Relaxed structures: Pm-3m PrMg(111) on P63/mmc Ru(0001)

1 cell of PrMg(111) on 4 of Ru(0001), with [1-10] along [11-20]; the film is strained by −2.4% and −2.4% in the plane and +1.2% along its normal. The learned potential PET-MAD placed the film on the substrate, for up to three pairs of terminations. DFT then relaxed up to 6 Å on each side of the interface, with the rest of the substrate held and the rest of the film rigid, and the same atoms of each slab alone.

The interface (6 Mg, 6 Pr and 24 Ru atoms), relaxed in r2SCAN+rVV10:
36
Lattice="5.3983 0 0 -2.6992 4.6751 0 0 0 38.4" pbc="T T F"
Ru 0.001 1.557 6.819
Ru 2.7 1.557 6.819
Ru -1.349 3.895 6.819
Ru 1.35 3.895 6.819
Ru 1.35 0.779 8.872
Ru 4.049 0.779 8.872
Ru 0 3.117 8.872
Ru 2.699 3.117 8.872
Ru -0.001 1.557 11.023
Ru 2.699 1.557 11.023
Ru -1.35 3.895 11.023
Ru 1.349 3.895 11.023
Ru 1.349 0.787 13.155
Ru 4.032 0.787 13.16
Ru -0.009 3.121 13.164
Ru 2.69 3.111 13.155
Ru -0.004 1.556 15.261
Ru 2.692 1.561 15.316
Ru -1.362 3.901 15.259
Ru 1.348 3.898 15.261
Ru -0.009 3.12 17.276
Ru 1.292 0.756 17.369
Ru 4.092 0.753 17.366
Ru 2.689 3.175 17.369
Mg 2.693 1.558 19.439
Mg 2.693 4.674 19.962
Pr -0.007 3.117 20.097
Pr 2.711 1.54 22.534
Mg 0.009 3.1 23.665
Pr -2.686 4.655 24.677
Mg 2.712 1.539 25.819
Pr 0.011 3.095 26.938
Mg 2.712 4.65 28.221
Pr 2.711 1.532 29.36
Mg 0.011 3.085 30.311
Pr 2.71 4.641 31.556

The strained slab of Pm-3m PrMg(111) alone (6 Mg and 6 Pr atoms), relaxed in r2SCAN+rVV10:
12
Lattice="5.3983 0 0 -2.6992 4.6751 0 0 0 25.6" pbc="T T F"
Mg 2.674 1.542 6.647
Pr -0.03 3.102 7.724
Mg 2.67 4.66 8.54
Pr 2.669 1.544 9.879
Mg -0.026 3.1 11.024
Pr 2.673 4.658 12.106
Mg 2.673 1.541 13.248
Pr -0.028 3.098 14.367
Mg 2.672 4.653 15.649
Pr 2.671 1.534 16.789
Mg -0.028 3.088 17.74
Pr 2.671 4.643 18.984

The interface (6 Mg, 6 Pr and 24 Ru atoms), relaxed in r2SCAN+rVV10:
36
Lattice="5.3983 0 0 -2.6992 4.6751 0 0 0 38.4" pbc="T T F"
Ru 0.001 1.557 6.958
Ru 2.7 1.557 6.958
Ru -1.349 3.895 6.958
Ru 1.35 3.895 6.958
Ru 1.35 0.779 9.01
Ru 4.049 0.779 9.01
Ru 0 3.117 9.01
Ru 2.699 3.117 9.01
Ru -0.001 1.557 11.162
Ru 2.699 1.557 11.162
Ru -1.35 3.895 11.162
Ru 1.349 3.895 11.162
Ru 1.325 0.792 13.293
Ru 4.054 0.794 13.286
Ru -0.012 3.102 13.286
Ru 2.689 3.121 13.323
Ru 2.694 1.5 15.39
Ru -1.303 3.926 15.39
Ru 1.291 3.928 15.388
Ru -0.008 1.561 15.462
Ru 2.691 3.12 17.271
Ru 1.323 0.793 17.595
Ru 4.058 0.792 17.598
Ru -0.008 3.1 17.598
Pr 2.678 3.125 19.766
Mg 2.681 0.007 19.913
Pr -0.015 1.564 21.063
Mg 2.685 3.121 22.807
Pr 2.69 0.002 23.508
Mg -0.014 1.562 24.789
Pr 2.685 3.121 25.931
Mg 2.685 0.001 27.082
Pr -0.018 1.558 28.232
Mg 2.683 3.108 29.527
Pr -0.014 4.666 30.49
Mg -0.011 1.55 31.439

The strained slab of Pm-3m PrMg(111) alone (6 Mg and 6 Pr atoms), relaxed in r2SCAN+rVV10:
12
Lattice="5.3983 0 0 -2.6992 4.6751 0 0 0 25.6" pbc="T T F"
Pr 2.683 3.124 6.705
Mg 2.677 0.011 7.89
Pr -0.011 1.562 8.955
Mg 2.695 3.115 10.048
Pr 2.682 0.005 11.26
Mg -0.017 1.562 12.339
Pr 2.682 3.12 13.481
Mg 2.682 0.001 14.633
Pr -0.021 1.557 15.782
Mg 2.68 3.108 17.077
Pr -0.017 4.665 18.04
Mg -0.014 1.549 18.989
